Relaxed point defects in HfO4Y2S5Zn4 (P-4m2)

Each is one defect in a periodic cell, named by the atoms that it adds and removes. Nearby atoms may have rearranged, and its site needn't be the most stable one. Unless it was free, the lattice is the bulk crystal's, which may come from another functional.

One O vacancy (Hf8O31S40Y16Zn32), relaxed in r2SCAN:
127
Lattice="7.425 7.425 0 -7.425 7.425 0 0 0 19.3718" pbc="T T T"
Hf 0 3.794 -0.001
Hf 0 7.448 0.014
Hf 0 11.115 0.014
Hf 0 14.768 -0.001
O -1.811 3.681 1.195
O 1.811 3.681 1.195
O -1.86 7.425 1.209
O 1.86 7.425 1.209
O -5.614 7.457 1.195
O 5.614 7.457 1.195
O -3.72 9.281 1.242
O 3.72 9.281 1.242
O -1.86 11.137 1.209
O 1.86 11.137 1.209
O -3.712 5.569 1.267
O 0 5.593 1.282
O 3.712 5.569 1.267
O 0 9.281 1.281
O 0 12.969 1.282
Y -5.566 5.578 2.425
Y -1.859 5.56 2.425
Y 1.859 5.56 2.425
Y 5.566 5.578 2.425
Y -1.879 9.281 2.423
Y 1.879 9.281 2.423
Y -1.825 1.856 2.45
Y 1.825 1.856 2.45
S 0 0.007 4.035
S 0 3.705 4.035
S -3.703 3.712 4.054
S 3.703 3.712 4.054
S -3.722 7.425 4.054
S 0 7.422 4.062
S 3.722 7.425 4.054
S 0 11.141 4.062
Zn 0 1.856 5.517
Zn -3.712 5.569 5.523
Zn 0 5.556 5.52
Zn 3.712 5.569 5.523
Zn -3.715 9.281 5.521
Zn 0 9.281 5.523
Zn 3.715 9.281 5.521
Zn 0 13.007 5.52
S -1.854 1.856 6.906
S 1.854 1.856 6.906
S -5.569 5.569 6.91
S -1.856 5.569 6.91
S 1.856 5.569 6.91
S 5.569 5.569 6.91
S -1.858 9.281 6.908
S 1.858 9.281 6.908
Zn -1.857 3.713 8.294
Zn 1.857 3.713 8.294
Zn -5.568 7.424 8.294
Zn -1.857 7.424 8.295
Zn 1.857 7.424 8.295
Zn 5.568 7.424 8.294
Zn -1.857 11.138 8.295
Zn 1.857 11.138 8.295
S 0 0.001 9.685
S -3.712 3.713 9.688
S 0 3.711 9.685
S 3.712 3.713 9.688
S -3.713 7.425 9.688
S 0 7.424 9.686
S 3.713 7.425 9.688
S 0 11.139 9.686
Zn 0 1.856 11.073
Zn -3.712 5.569 11.077
Zn 0 5.566 11.073
Zn 3.712 5.569 11.077
Zn -3.715 9.281 11.074
Zn 0 9.281 11.071
Zn 3.715 9.281 11.074
Zn 0 12.996 11.073
S -1.854 1.856 12.464
S 1.854 1.856 12.464
S -5.571 5.575 12.466
S -1.854 5.562 12.466
S 1.854 5.562 12.466
S 5.571 5.575 12.466
S -1.856 9.281 12.459
S 1.856 9.281 12.459
Zn -1.859 7.424 13.838
Zn 1.859 7.424 13.838
Zn -1.859 11.138 13.838
Zn 1.859 11.138 13.838
Zn -1.855 3.706 13.853
Zn 1.855 3.706 13.853
Zn -5.57 7.432 13.853
Zn 5.57 7.432 13.853
S 0 0.012 15.331
S 0 3.7 15.331
S -3.71 7.427 15.308
S 0 7.427 15.306
S 3.71 7.427 15.308
S -3.71 11.135 15.308
S 0 11.136 15.306
S 3.71 11.135 15.308
Y -1.865 5.586 16.941
Y 1.865 5.586 16.941
Y -1.865 9.281 16.938
Y 1.865 9.281 16.938
Y -1.865 12.976 16.941
Y 1.865 12.976 16.941
Y -1.825 1.856 16.993
Y 1.825 1.856 16.993
O -1.849 3.734 18.08
O 1.849 3.734 18.08
O -5.576 7.403 18.08
O -1.877 7.44 18.104
O 1.877 7.44 18.104
O 5.576 7.403 18.08
O -3.735 9.281 18.144
O 3.735 9.281 18.144
O -1.877 11.122 18.104
O 1.877 11.122 18.104
O -3.712 5.569 18.157
O 0 5.612 18.165
O 3.712 5.569 18.157
O 0 9.281 18.161
O 0 12.951 18.165
O 0 1.856 18.395
Hf -3.71 7.436 19.363
Hf 3.71 7.436 19.363
Hf -3.71 11.126 19.363
Hf 3.71 11.126 19.363
